Relaxed structures from a DFT study of these cases:
- N on O's site with added F near the interface of amorphous SiO2 on amorphous InGaZnO4 (model 2)
- N on O's site near the interface of amorphous SiO2 on amorphous InGaZnO4 (model 2)

They can include metastable forms and reference structures, such as a clean host or a free molecule. Learned potentials proposed many of the starting structures, and made any amorphous part.

A periodic cell (FGa20In20NO149Si35Zn20), relaxed in HSE06:
246
Lattice="11 0 0 0 11 0 0 0 26.7144" pbc="T T T"
O 7.027 1.442 0.084
In 8.477 5.791 0.104
O 3.602 9.036 0.084
Zn 9.069 1.148 0.192
O 7.313 3.933 0.472
Zn 10.757 3.52 0.592
O 6.741 6.904 0.638
O 6.832 9.473 0.832
Zn 5.92 0.145 0.851
O 9.809 10.522 0.928
Zn 2.725 7.522 1.139
Ga 2.618 10.506 1.058
O 9.808 7.778 1.184
O 4.005 6.211 1.645
Zn 2.389 2.532 1.694
O 4.294 0.054 1.754
O 9.578 2.384 1.763
O 1.54 9.154 1.753
O 1.043 4.021 2.017
O 1.691 0.819 2.128
O 9.099 5.313 2.087
In 8.557 9.193 2.138
Zn 10.634 0.704 2.381
Zn 10.7 6.545 2.36
In 7.951 3.462 2.528
In 5.787 6.641 2.484
O 3.562 3.291 2.949
O 1.551 6.812 2.859
In 2.878 5.214 3.114
O 6.692 2.001 3.35
O 7.503 7.692 3.275
Ga 4.658 10.3 3.427
O 6.75 4.986 3.462
Ga 1.824 8.555 3.534
O 9.001 10.748 3.474
O 3.724 8.739 3.629
In 0.037 3.566 3.765
O 6.426 10.216 3.817
Zn 4.884 2.359 3.973
Ga 8.411 6.039 3.983
Zn 1.974 0.838 4.223
O 0.183 1.587 4.213
O 4.561 6.202 4.34
O 10.119 6.695 4.297
Ga 7.482 0.664 4.357
O 9.153 4.044 4.42
O 3.91 0.59 4.521
O 1.052 9.99 4.552
O 1.575 4.616 4.998
Zn 10.1 0.016 5.075
Zn 7.042 8.661 5.072
Ga 5.858 5.06 5.178
Ga 3.966 7.643 5.379
O 2.078 7.713 5.387
O 4.62 3.63 5.514
O 7.206 6.549 5.54
O 8.687 1.325 5.643
In 0.325 6.344 5.933
Ga 2.837 3.622 6.028
O 5.173 8.96 6.013
O 2.319 1.849 6.221
Ga 1.396 9.306 6.243
O 8.298 9.706 6.188
O 6.158 1.04 6.309
In 8.988 3.255 6.421
In 4.406 0.023 6.544
O 7.016 4.238 6.458
O 10.922 8.353 6.714
F 0.119 0.128 6.874
O 9.57 5.372 7.019
O 4.267 6.611 6.991
Ga 7.779 5.875 7.239
Zn 7.788 0.413 7.306
Zn 6.128 2.732 7.323
O 2.717 9.95 7.256
Ga 0.958 1.695 7.443
O 10.822 3.094 7.487
Zn 5.598 7.894 7.668
O 2.86 4.071 7.813
Ga 8.714 8.884 7.775
O 1.27 6.218 7.891
O 7.491 7.544 8.054
N 10.528 8.625 8.09
O 8.047 2.249 8.176
Ga 3.086 5.9 8.201
Zn 10.982 4.774 8.445
O 4.345 0.65 8.635
Zn 3.314 2.514 8.902
O 5.384 3.116 9.046
O 7.256 5.208 9.011
O 7.99 10.13 9.001
O 1.611 1.403 9.113
O 5.103 8.766 9.255
In 3.328 9.809 9.253
Ga 0.468 7.607 9.366
O 2.334 7.849 9.748
O 4.151 5.846 9.75
O 10.394 6.089 9.786
Ga 8.532 2.443 9.926
Ga 5.65 4.731 9.876
O 9.937 1.273 10.131
Ga 8.62 5.707 10.14
Zn 9.509 10.395 10.245
In 5.255 1.385 10.426
In 6.725 8.919 10.495
Ga 0.617 1.868 10.59
O 9.004 4.013 10.818
O 10.835 8.967 10.786
O 3.64 2.632 10.867
O 0.949 3.654 10.983
Ga 3.594 7.112 11.141
O 3.11 10.56 11.131
O 7.229 1.899 11.155
O 7.971 7.072 11.191
O 5.736 10.632 11.451
Ga 2.658 3.858 11.714
O 6.008 4.764 11.681
O 8.328 9.691 11.759
O 5.279 7.847 11.908
In 1.334 9.938 11.914
Zn 10.516 4.571 12.028
O 0.754 0.987 12.196
O 2.985 5.635 12.216
In 9.563 8.042 12.382
O 2.696 8.225 12.454
Zn 7.04 3.372 12.569
O 10.743 6.361 12.647
In 7.294 0.289 12.7
In 6.673 6.392 12.812
In 4.224 9.717 12.804
Zn 1.349 7.066 13.298
O 2.546 3.422 13.5
O 6.136 1.984 13.608
O 0.256 8.96 13.594
O 10.307 3.437 13.74
O 8.018 4.694 13.664
O 8.838 0.639 13.944
In 0.915 2.073 13.938
O 8.13 7.513 13.921
O 2.346 10.491 13.927
O 5.553 10.595 14.185
In 3.411 5.117 14.269
O 5.228 6.232 14.429
Si 9.128 4.064 14.682
Si 1.084 9.865 14.689
Si 5.539 1.1 14.827
O 0.073 0.075 15.113
O 2.113 6.533 15.136
Si 9.43 10.945 15.234
O 4.063 1.578 15.261
Si 8.115 8.069 15.44
O 8.954 9.425 15.413
O 8.32 2.994 15.584
Si 5.26 7.241 15.729
O 3.988 8.237 15.658
O 1.573 2.498 15.783
O 9.826 5.044 15.794
O 6.541 8.181 15.815
O 1.443 8.967 15.973
O 6.494 1.195 16.14
Si 2.501 7.768 16.137
Si 3.1 2.477 16.171
O 3.829 4.036 16.19
O 9.056 0.691 16.607
Si 7.913 1.821 16.601
O 8.747 7.196 16.617
O 5.098 6.231 16.979
Si 9.376 5.818 17.142
Si 4.642 4.763 17.459
O 3.16 2.007 17.698
O 2.586 7.44 17.697
O 5.914 3.908 17.867
O 8.272 5 17.978
O 7.899 2.366 18.116
O 10.56 6.182 18.177
O 0.755 0.808 18.406
Si 7.374 3.811 18.57
O 3.661 4.862 18.708
Si 2.013 1.799 18.803
Si 2.578 7.916 19.242
O 9.882 9.79 19.228
O 1.393 3.21 19.277
O 2.998 9.458 19.445
Si 10.865 0.063 19.55
Si 10.856 6.563 19.73
O 1.118 7.559 19.799
O 2.893 1.093 19.964
O 3.625 7.061 20.102
O 7.341 3.889 20.168
Si 3.8 5.472 20.209
O 9.941 1.148 20.337
O 9.678 7.443 20.422
O 0.136 5.171 20.524
Si 2.566 10.613 20.507
Si 9.293 9.008 20.566
O 0.971 10.514 20.61
Si 1.259 4.008 20.677
O 5.256 5.288 20.801
O 7.702 9.081 20.909
O 2.656 4.737 21.067
Si 6.486 4.466 21.408
Si 9.403 0.601 21.77
O 0.979 2.871 21.786
O 9.825 9.991 21.798
O 7.783 0.561 21.855
O 3.212 10.491 21.95
O 5.856 3.232 22.225
Si 7.259 10.034 22.175
O 7.35 5.46 22.299
O 5.671 9.891 22.273
O 10.051 1.503 22.934
Si 4.423 10.61 22.983
Si 0.469 2.256 23.177
O 8.838 7.422 23.321
O 4.896 1.094 23.382
O 9.663 5.013 23.386
Si 8.305 5.898 23.522
Si 5.324 2.622 23.594
O 7.878 9.753 23.653
O 1.408 1.218 24.009
O 3.977 3.36 24.158
O 0.472 3.463 24.227
O 1.006 5.977 24.215
Si 8.914 8.692 24.322
O 3.907 9.902 24.323
Si 10.82 4.899 24.479
O 6.493 2.831 24.704
O 3.292 7.328 24.73
O 10.358 9.184 24.769
O 7.642 5.673 24.941
Si 2.12 6.37 25.315
Si 4.056 8.645 25.306
O 5.64 8.334 25.358
Si 1.26 1.272 25.635
Si 3.512 3.53 25.691
O 8.214 8.241 25.735
O 2.808 4.968 25.878
O 10.303 4.931 26.029
O 10.848 1.825 26.192
O 2.432 2.37 26.228
O 1.604 10.814 26.231
Si 6.424 2.912 26.324
O 1.371 7.178 26.491
Si 6.784 8.252 26.462
O 4.817 3.185 26.628
In 0.055 9.013 26.697

A periodic cell (FGa20In20NO149Si35Zn20, charge -1, net moment 1 μB), relaxed in HSE06:
246
Lattice="11 0 0 0 11 0 0 0 26.7144" pbc="T T T"
In 0.024 9.051 0.016
O 6.994 1.46 0.112
In 8.422 5.821 0.1
O 3.536 9.078 0.101
Zn 9.04 1.189 0.229
O 7.284 3.956 0.457
Zn 10.723 3.554 0.596
O 6.688 6.932 0.647
O 6.821 9.514 0.835
O 9.78 10.562 0.937
Zn 5.909 0.187 0.962
Ga 2.558 10.54 1.106
Zn 2.647 7.591 1.212
O 9.764 7.829 1.202
Zn 2.344 2.556 1.746
O 3.952 6.299 1.671
O 4.244 0.061 1.78
O 9.543 2.435 1.781
O 1.484 9.182 1.81
O 1.007 4.057 2.006
O 9.051 5.369 2.082
O 1.645 0.85 2.165
In 8.525 9.244 2.167
Zn 10.588 0.721 2.438
Zn 10.641 6.596 2.384
In 7.899 3.515 2.53
In 5.733 6.693 2.515
O 3.6 3.387 2.846
O 1.477 6.844 2.937
In 2.861 5.27 3.151
O 6.637 2.037 3.31
O 7.458 7.726 3.276
O 6.683 5.031 3.467
Ga 4.583 10.326 3.467
O 8.972 10.81 3.476
In 10.989 3.577 3.734
Ga 1.697 8.601 3.653
O 3.597 8.806 3.733
O 6.38 10.265 3.731
Zn 4.825 2.414 3.946
Ga 8.356 6.075 4.009
O 0.136 1.63 4.221
Ga 7.434 0.703 4.324
Zn 1.898 0.832 4.343
O 10.038 6.823 4.336
O 9.113 4.121 4.383
O 4.479 6.295 4.39
O 3.871 0.66 4.516
O 0.926 9.998 4.637
O 1.55 4.619 4.959
Zn 6.986 8.709 5.022
Zn 10.057 0.065 5.175
Ga 5.778 5.112 5.193
O 4.551 3.682 5.469
O 7.139 6.567 5.545
O 1.887 7.786 5.492
Ga 3.836 7.761 5.468
O 8.607 1.392 5.602
In 0.362 6.295 5.819
O 5.209 9.013 5.967
O 8.361 9.699 6.043
Ga 2.795 3.668 6.085
O 2.311 1.887 6.238
O 6.16 1.012 6.321
In 8.956 3.291 6.379
O 6.966 4.247 6.447
In 4.353 0.08 6.535
Ga 1.11 9.491 6.498
O 0.05 0.048 6.909
O 9.54 5.41 6.93
O 4.238 6.76 7.037
O 2.805 9.803 7.143
Ga 7.761 5.881 7.218
Zn 7.851 0.411 7.281
Zn 6.165 2.699 7.333
O 10.818 3.131 7.316
Ga 0.852 1.612 7.391
Zn 5.695 7.973 7.606
Ga 8.898 8.853 7.564
N 10.81 8.504 7.655
O 2.918 4.251 7.813
O 1.193 6.221 7.755
O 7.633 7.587 8.007
O 8.074 2.253 8.169
Zn 10.96 4.763 8.322
Ga 3.052 6.098 8.274
O 4.299 0.663 8.613
O 8.256 10.079 8.842
Zn 3.34 2.673 8.89
O 1.593 1.828 9.04
O 5.41 3.075 9.046
O 7.256 5.239 8.988
O 5.189 8.783 9.231
In 3.349 9.798 9.189
Ga 0.501 7.605 9.267
F 1.277 10.282 9.501
O 10.373 6.119 9.63
O 2.414 7.604 9.577
O 4.242 5.825 9.768
Ga 8.536 2.426 9.927
Ga 5.687 4.682 9.878
Ga 8.648 5.703 10.096
O 9.947 1.272 10.175
Zn 9.651 10.359 10.192
In 5.178 1.297 10.437
In 6.833 8.888 10.439
Ga 0.638 1.886 10.568
O 10.821 8.757 10.712
O 9.027 4.017 10.786
O 3.696 2.682 10.876
O 7.218 1.904 11.144
O 0.943 3.634 11.142
Ga 3.694 7.045 11.121
O 3.327 10.558 11.136
O 7.999 7.051 11.173
O 5.878 10.584 11.404
O 6.052 4.746 11.689
O 8.428 9.683 11.688
In 1.421 9.922 11.703
Ga 2.673 3.836 11.756
O 5.332 7.819 11.921
O 0.84 0.935 12.137
Zn 10.471 4.513 12.088
O 3.016 5.617 12.247
In 9.618 8.003 12.345
O 2.705 8.202 12.283
In 7.381 0.282 12.637
Zn 7.038 3.34 12.579
O 10.754 6.301 12.662
In 6.724 6.372 12.8
In 4.302 9.669 12.766
Zn 1.419 7.002 13.156
O 0.32 8.961 13.446
O 2.638 3.366 13.537
O 6.191 1.935 13.631
O 8.07 4.648 13.671
O 10.331 3.348 13.78
In 0.981 2.013 13.889
O 8.168 7.507 13.904
O 2.438 10.439 13.863
O 8.864 0.59 13.951
O 5.616 10.531 14.162
In 3.474 5.08 14.276
O 5.289 6.197 14.432
Si 1.145 9.826 14.561
Si 9.156 4 14.703
Si 5.606 1.019 14.827
O 0.135 0.028 15.037
O 2.159 6.502 15.076
Si 9.499 10.9 15.219
O 4.139 1.5 15.303
Si 8.155 8.039 15.429
O 9.027 9.379 15.437
O 8.315 2.959 15.608
O 4.027 8.2 15.644
Si 5.303 7.211 15.725
O 1.622 2.403 15.757
O 9.862 4.973 15.82
O 6.582 8.156 15.818
O 1.459 8.922 15.862
O 6.566 1.082 16.145
Si 2.521 7.74 16.074
Si 3.145 2.415 16.156
O 3.871 3.984 16.178
O 9.152 0.669 16.593
Si 7.963 1.753 16.604
O 8.753 7.128 16.598
O 5.129 6.193 16.973
Si 9.393 5.766 17.146
Si 4.674 4.72 17.442
O 2.569 7.436 17.647
O 3.175 1.998 17.703
O 5.941 3.862 17.864
O 8.305 4.94 18.001
O 7.921 2.299 18.124
O 10.563 6.167 18.187
O 0.757 0.805 18.401
Si 7.396 3.748 18.573
O 3.679 4.828 18.682
Si 2.019 1.792 18.796
Si 2.583 7.906 19.191
O 9.867 9.793 19.233
O 1.399 3.202 19.281
O 3 9.449 19.408
Si 10.865 0.058 19.542
Si 10.866 6.561 19.732
O 1.133 7.55 19.778
O 2.888 1.078 19.964
O 3.643 7.051 20.037
O 7.338 3.828 20.174
Si 3.817 5.463 20.17
O 9.955 1.151 20.335
O 9.697 7.45 20.433
O 0.152 5.172 20.532
Si 2.566 10.59 20.486
Si 9.296 9.012 20.579
O 0.971 10.484 20.588
Si 1.276 4.008 20.678
O 5.278 5.289 20.756
O 7.705 9.081 20.929
O 2.677 4.741 21.045
Si 6.484 4.454 21.395
O 7.785 0.568 21.846
Si 9.406 0.612 21.768
O 0.999 2.88 21.796
O 9.83 10.003 21.803
O 3.213 10.448 21.926
O 5.821 3.257 22.236
Si 7.259 10.046 22.188
O 7.357 5.456 22.27
O 5.672 9.904 22.293
O 10.043 1.531 22.923
Si 4.401 10.611 22.982
Si 0.461 2.279 23.186
O 4.845 1.112 23.348
O 8.796 7.441 23.318
O 9.657 5.047 23.378
Si 8.284 5.909 23.512
Si 5.283 2.633 23.6
O 7.879 9.781 23.666
O 1.38 1.234 24.027
O 3.941 3.373 24.171
O 0.456 3.496 24.222
O 0.988 6.007 24.244
Si 8.888 8.696 24.34
O 3.869 9.922 24.323
Si 10.8 4.929 24.486
O 6.457 2.814 24.708
O 3.258 7.357 24.763
O 10.334 9.17 24.79
O 7.608 5.671 24.921
Si 4.01 8.683 25.337
Si 2.093 6.396 25.357
O 5.598 8.385 25.385
Si 1.222 1.298 25.657
Si 3.479 3.545 25.709
O 8.169 8.233 25.735
O 2.785 4.987 25.896
O 10.258 4.957 26.025
O 10.807 1.864 26.187
O 2.397 2.389 26.236
Si 6.392 2.919 26.331
O 1.552 10.841 26.261
O 1.334 7.195 26.53
Si 6.746 8.286 26.484
O 4.791 3.2 26.63

A periodic cell (FGa20In20NO149Si35Zn20, charge -2), relaxed in HSE06:
246
Lattice="11 0 0 0 11 0 0 0 26.7144" pbc="T T T"
In 0.115 8.96 0.013
Zn 9.039 1.052 0.103
In 8.469 5.84 0.122
O 3.57 9.027 0.088
O 7.312 3.928 0.402
Zn 10.654 3.474 0.694
O 6.739 6.978 0.656
O 6.87 9.558 0.869
O 9.823 10.446 0.863
Ga 2.632 10.476 1.079
Zn 6.051 0.321 1.227
O 9.854 7.667 1.173
Zn 2.714 7.547 1.252
O 9.433 2.256 1.661
Zn 2.202 2.573 1.747
O 4.029 6.256 1.689
O 1.539 9.141 1.831
O 4.292 10.974 1.833
O 1.652 0.794 2.064
O 9.052 5.302 2.078
In 8.61 9.098 2.091
O 0.838 3.963 2.19
Zn 10.569 0.694 2.336
Zn 10.737 6.368 2.381
In 7.932 3.44 2.46
In 5.809 6.635 2.522
O 3.649 3.351 2.611
O 1.548 6.762 2.869
O 6.613 1.806 2.982
In 2.947 5.205 3.177
O 7.558 7.639 3.284
O 6.706 4.917 3.416
O 9.027 10.685 3.395
Ga 4.583 10.209 3.526
Zn 4.804 2.292 3.678
Ga 1.717 8.445 3.703
O 3.613 8.687 3.717
O 6.386 10.177 3.736
Ga 8.446 5.94 3.999
Zn 1.86 0.576 4.079
Ga 7.515 0.588 4.081
O 0.149 1.462 4.132
In 0.104 3.522 4.169
O 9.04 3.996 4.336
O 4.578 6.206 4.413
O 10.173 6.549 4.4
O 3.799 0.595 4.477
O 0.919 9.852 4.669
O 1.863 4.51 4.912
Zn 7.038 8.626 5.016
Ga 5.861 4.991 5.144
Zn 10.009 0.037 5.159
O 4.7 3.492 5.236
O 8.416 1.319 5.505
O 7.274 6.437 5.517
O 1.974 7.633 5.507
Ga 3.892 7.663 5.465
O 5.235 8.939 5.889
Ga 3.024 3.561 5.986
O 8.415 9.657 6.019
In 0.222 6.526 6.19
In 8.829 3.232 6.338
O 2.479 1.828 6.448
O 10.904 3.15 6.359
In 4.108 0.279 6.588
O 6.891 4.212 6.553
Ga 1.031 9.506 6.564
O 5.992 0.984 6.673
O 0.02 0.112 6.899
O 4.348 6.743 7.073
Zn 7.737 0.31 7.226
Ga 0.746 1.746 7.155
O 9.528 5.219 7.208
O 2.729 9.824 7.208
Ga 7.753 5.841 7.262
Zn 6.142 2.69 7.536
N 10.843 8.282 7.495
Ga 9.008 8.822 7.543
Zn 5.758 8.051 7.566
O 3.356 4.113 7.694
O 1.364 5.976 7.965
O 7.681 7.585 7.956
O 8.16 2.247 8.163
Ga 3.208 5.898 8.188
Zn 0.088 4.547 8.499
O 3.993 0.79 8.727
Zn 3.063 2.58 8.82
O 0.921 2.678 8.807
O 8.284 10.054 8.8
O 7.168 5.336 9.051
O 5.255 8.957 9.141
Ga 0.531 7.581 9.196
In 3.338 9.782 9.213
O 5.531 3.058 9.298
F 1.171 0.158 9.696
O 10.421 6.136 9.695
O 2.393 7.856 9.674
O 4.16 5.836 9.812
Ga 8.443 2.49 9.962
Ga 5.658 4.736 9.975
Ga 8.658 5.785 10.04
Zn 9.653 10.439 10.129
O 9.812 1.336 10.33
In 6.843 8.982 10.401
In 5.034 1.356 10.502
Ga 0.546 1.904 10.538
O 10.888 8.903 10.61
O 3.38 2.631 10.761
O 8.952 4.103 10.78
Ga 3.596 7.122 11.125
O 7.997 7.124 11.148
O 7.175 1.981 11.226
O 3.305 10.538 11.151
O 0.832 3.623 11.299
O 5.844 10.659 11.415
Ga 2.584 3.888 11.748
O 8.42 9.751 11.657
In 1.393 10.014 11.729
O 5.941 4.811 11.802
O 5.29 7.873 11.863
Zn 10.366 4.593 12.113
O 0.817 1.007 12.172
O 2.92 5.67 12.227
In 9.623 8.098 12.28
O 2.686 8.242 12.389
In 7.382 0.355 12.62
Zn 6.998 3.406 12.635
O 10.699 6.385 12.685
In 6.716 6.471 12.777
In 4.286 9.685 12.798
Zn 1.378 7.035 13.186
O 0.273 9.055 13.43
O 2.735 3.391 13.522
O 6.161 1.976 13.669
O 8.047 4.712 13.709
O 10.29 3.398 13.804
In 0.977 2.118 13.859
O 8.149 7.603 13.885
O 2.419 10.497 13.885
O 8.823 0.596 13.991
In 3.514 5.137 14.227
O 5.591 10.556 14.182
O 5.286 6.286 14.423
Si 1.118 9.883 14.564
Si 9.126 4.04 14.732
Si 5.583 1.041 14.847
O 0.12 0.072 15.083
O 2.17 6.515 15.075
O 4.116 1.524 15.321
Si 9.49 10.928 15.252
Si 8.146 8.084 15.427
O 9.043 9.403 15.5
O 8.273 2.999 15.63
O 1.611 2.501 15.731
Si 5.295 7.277 15.731
O 4.01 8.256 15.659
O 6.574 8.22 15.829
O 1.426 8.928 15.835
O 9.86 4.989 15.852
Si 3.133 2.481 16.136
Si 2.505 7.766 16.061
O 6.541 1.101 16.17
O 3.882 4.037 16.166
O 9.134 0.709 16.619
Si 7.936 1.782 16.619
O 8.711 7.13 16.583
O 5.126 6.247 16.97
Si 9.387 5.8 17.161
Si 4.681 4.768 17.43
O 2.544 7.456 17.635
O 3.158 2.063 17.685
O 5.958 3.918 17.841
O 8.328 4.97 18.045
O 7.902 2.326 18.141
O 10.564 6.225 18.185
O 0.768 0.842 18.398
Si 7.394 3.781 18.58
O 3.707 4.858 18.69
Si 2.027 1.833 18.791
Si 2.587 7.935 19.174
O 9.899 9.814 19.228
O 1.407 3.234 19.295
O 3 9.481 19.368
Si 10.884 0.089 19.541
Si 10.879 6.589 19.735
O 1.15 7.575 19.79
O 2.916 1.108 19.939
O 3.661 7.091 20.015
O 7.316 3.851 20.178
Si 3.836 5.505 20.174
O 9.965 1.176 20.33
O 9.714 7.475 20.441
O 0.159 5.197 20.53
Si 2.595 10.619 20.461
Si 9.323 9.039 20.577
O 1 10.529 20.586
Si 1.289 4.039 20.692
O 5.29 5.35 20.787
O 7.735 9.106 20.929
O 2.687 4.789 21.044
Si 6.471 4.462 21.411
O 7.804 0.582 21.849
Si 9.425 0.633 21.766
O 1.023 2.909 21.809
O 9.865 10.029 21.792
O 3.274 10.45 21.88
O 5.763 3.247 22.189
Si 7.299 10.054 22.206
O 7.375 5.405 22.316
O 5.718 9.879 22.323
O 10.067 1.548 22.917
Si 4.429 10.587 22.979
Si 0.493 2.277 23.195
O 4.871 1.086 23.349
O 8.777 7.443 23.313
O 9.694 5.062 23.428
Si 8.307 5.902 23.542
Si 5.283 2.62 23.577
O 7.96 9.807 23.666
O 1.408 1.211 24.007
O 3.937 3.337 24.157
O 0.476 3.472 24.245
O 1.038 5.964 24.276
Si 8.931 8.687 24.348
O 3.86 9.866 24.285
Si 10.835 4.904 24.54
O 6.492 2.843 24.633
O 3.336 7.298 24.76
O 10.405 9.083 24.776
O 7.64 5.695 24.955
Si 4.052 8.652 25.326
Si 2.167 6.348 25.37
O 5.649 8.421 25.379
Si 1.257 1.246 25.647
Si 3.512 3.487 25.713
O 8.203 8.286 25.753
O 2.846 4.943 25.919
O 10.297 4.907 26.076
O 10.837 1.793 26.176
O 2.409 2.356 26.224
O 1.621 10.785 26.221
Si 6.444 2.878 26.266
O 1.418 7.155 26.538
Si 6.777 8.346 26.505
O 4.842 3.122 26.58
O 7.022 1.398 26.695

A periodic cell (Ga20In20O150Si35Zn20), relaxed in r2SCAN:
245
Lattice="11 0 0 0 11 0 0 0 26.7144" pbc="T T T"
O 6.988 1.379 0.126
In 8.344 5.755 0.118
In 0.027 8.988 0.077
O 3.497 9.043 0.146
Zn 9.001 1.055 0.177
O 7.199 3.898 0.473
Zn 10.631 3.469 0.61
O 6.652 6.951 0.672
O 6.821 9.539 0.982
O 9.766 10.484 1.012
Ga 2.568 10.526 1.088
Zn 2.644 7.567 1.274
O 9.773 7.71 1.263
Zn 6.09 0.325 1.465
O 9.473 2.312 1.74
Zn 2.235 2.601 1.732
O 3.901 6.223 1.736
O 4.23 10.999 1.841
O 1.483 9.184 1.857
O 0.894 4.103 2.033
O 1.582 0.852 2.103
O 8.954 5.209 2.085
In 8.541 9.133 2.248
Zn 10.68 6.38 2.299
Zn 10.51 0.722 2.442
In 7.795 3.297 2.508
In 5.71 6.608 2.513
O 3.489 3.293 2.956
O 1.448 6.839 2.982
O 6.545 1.681 3.19
In 2.79 5.226 3.235
O 7.476 7.554 3.327
O 6.569 4.868 3.445
Ga 4.473 10.172 3.477
O 8.943 10.685 3.609
Ga 1.61 8.566 3.679
In 10.875 3.726 3.83
O 6.257 10.034 3.807
Zn 4.77 2.255 3.941
Ga 8.305 5.845 3.927
O 3.489 8.681 3.878
Zn 1.859 0.763 4.121
O 0.17 1.692 4.234
O 10.121 6.13 4.253
O 8.884 3.8 4.401
Ga 7.346 0.44 4.524
O 3.743 0.552 4.502
O 4.416 6.193 4.506
O 0.919 9.994 4.689
O 1.509 4.577 5.018
Zn 6.803 8.473 5.072
Zn 10.188 0.136 5.174
Ga 5.751 4.997 5.181
O 4.527 3.553 5.549
O 7.118 6.439 5.571
Ga 3.701 7.595 5.6
O 1.775 7.668 5.723
O 8.633 1.158 5.75
Ga 2.716 3.604 6.032
O 6.06 0.974 6.057
In 0.004 6.456 6.086
O 5.035 8.826 6.164
O 7.773 9.67 6.23
O 10.217 8.395 6.285
In 8.934 3.098 6.45
O 6.955 4.118 6.396
Ga 0.928 9.308 6.545
In 4.283 10.929 6.475
O 2.495 1.819 6.564
Zn 5.934 2.639 7.073
O 9.518 5.208 7.131
Ga 7.69 5.716 7.248
O 4.068 6.625 7.23
Ga 0.767 1.145 7.284
O 2.596 9.9 7.274
Zn 7.568 0.315 7.382
O 10.781 2.779 7.485
Ga 8.767 8.739 7.476
O 2.454 4.25 7.788
Zn 5.611 7.768 7.764
O 7.559 7.42 8.094
O 7.858 2.186 8.168
Zn 0.328 4.401 8.254
Zn 3.076 2.45 8.447
Ga 2.832 6.032 8.431
O 4.849 0.105 8.533
O 0.916 6.221 8.498
O 0.404 9.157 8.474
O 4.958 2.855 8.713
O 6.834 5.047 8.897
O 10.177 8.328 8.87
O 8.159 10.044 8.889
O 1.66 1.31 9.083
In 3.449 9.663 9.173
O 5.118 8.284 9.613
O 2.571 7.751 9.72
Ga 8.562 2.501 9.806
Ga 5.325 4.328 9.858
O 3.898 5.531 9.94
Ga 0.69 7.628 9.868
Zn 9.741 10.386 10.044
O 9.957 1.358 10.168
In 5.112 1.252 10.306
Ga 7.906 5.521 10.292
Ga 0.662 2.001 10.44
O 9.235 4.231 10.376
In 6.984 8.934 10.404
O 1.182 3.806 10.715
Ga 4.015 7.253 11.043
O 0.192 9.293 10.978
O 3.47 10.864 10.956
O 7.227 2.102 11.053
O 4.4 3.148 11.145
O 8.2 7.123 11.129
O 6.408 5.004 11.424
O 6.004 10.648 11.408
Ga 2.894 4.188 11.496
O 0.205 6.68 11.601
Zn 10.682 4.759 11.661
O 8.553 9.787 11.683
In 1.711 10.324 11.88
O 0.93 1.254 12.104
O 5.598 7.914 12.13
O 3.016 8.517 12.193
O 3.135 5.931 12.293
In 9.823 8.239 12.314
In 7.557 0.491 12.519
Zn 6.815 3.461 12.519
In 4.574 9.772 12.807
In 6.917 6.514 12.925
Zn 1.706 7.25 12.984
O 2.59 3.605 13.265
O 10.439 3.844 13.514
O 6.259 2.019 13.578
O 8.013 4.766 13.57
O 0.503 8.758 13.679
O 9.091 0.854 13.794
In 0.972 2.366 13.791
O 8.607 7.447 13.896
O 2.485 10.54 13.858
In 3.46 5.155 14.276
O 5.743 10.645 14.263
O 5.372 6.101 14.43
Si 9.21 4.245 14.548
Si 1.255 9.854 14.651
Si 5.684 1.166 14.829
O 0.209 0.05 14.999
O 2.204 6.652 15.039
Si 9.577 0.074 15.095
O 4.183 1.638 15.236
O 8.928 9.61 15.194
O 8.55 3.058 15.41
Si 8.363 8.134 15.356
O 1.668 2.639 15.641
O 6.76 8.032 15.592
O 4.193 8.198 15.629
O 9.814 5.228 15.712
Si 5.429 7.156 15.688
O 1.724 9.112 15.999
O 6.652 1.372 16.122
Si 3.169 2.508 16.128
Si 2.668 7.813 16.099
O 3.904 4.063 16.179
O 9.222 0.8 16.487
Si 8.112 1.965 16.509
O 9.023 7.449 16.645
O 5.263 6.218 16.994
Si 9.417 5.952 17.119
Si 4.725 4.766 17.46
O 3.118 1.99 17.633
O 2.71 7.414 17.649
O 5.962 3.857 17.885
O 8.18 5.214 17.86
O 8.159 2.574 17.998
O 10.588 6.109 18.211
O 0.733 0.815 18.387
Si 7.457 3.922 18.526
O 3.699 4.87 18.672
Si 2.005 1.791 18.782
Si 2.635 7.905 19.196
O 9.86 9.784 19.247
O 1.414 3.21 19.277
O 3.041 9.453 19.392
Si 10.86 0.055 19.546
Si 10.904 6.557 19.749
O 1.156 7.567 19.718
O 2.907 1.077 19.924
O 7.44 3.938 20.132
O 3.649 7.048 20.097
Si 3.845 5.458 20.188
O 9.952 1.149 20.343
O 9.733 7.44 20.454
Si 2.589 10.591 20.472
O 0.21 5.185 20.567
Si 9.313 9.002 20.613
O 0.991 10.482 20.566
Si 1.308 3.991 20.696
O 5.323 5.277 20.723
O 7.725 9.045 20.983
O 2.73 4.693 21.058
Si 6.54 4.471 21.386
Si 9.4 0.608 21.782
O 1.013 2.856 21.801
O 9.858 10.005 21.822
O 7.776 0.545 21.85
O 3.229 10.441 21.912
O 5.881 3.258 22.223
Si 7.26 10.023 22.232
O 7.379 5.489 22.275
O 5.675 9.849 22.347
O 10.025 1.546 22.93
Si 4.397 10.588 22.999
Si 0.458 2.268 23.196
O 4.853 1.101 23.304
O 9.652 5.043 23.417
O 8.802 7.452 23.388
Si 8.284 5.917 23.545
Si 5.299 2.618 23.577
O 7.902 9.802 23.709
O 1.367 1.2 24.023
O 3.947 3.345 24.161
O 0.466 3.484 24.238
O 0.983 5.995 24.306
O 3.826 9.914 24.338
Si 8.886 8.71 24.411
Si 10.794 4.909 24.529
O 6.46 2.765 24.706
O 3.272 7.335 24.83
O 7.562 5.664 24.933
O 10.343 9.174 24.851
Si 2.107 6.361 25.414
Si 4.003 8.691 25.377
O 5.603 8.468 25.451
Si 1.187 1.244 25.653
Si 3.462 3.484 25.703
O 8.159 8.281 25.817
O 2.799 4.941 25.925
O 10.224 4.909 26.064
O 10.752 1.789 26.169
O 2.339 2.363 26.24
Si 6.361 2.82 26.329
O 1.536 10.79 26.258
O 4.754 3.083 26.633
O 1.334 7.13 26.609
Si 6.735 8.36 26.573
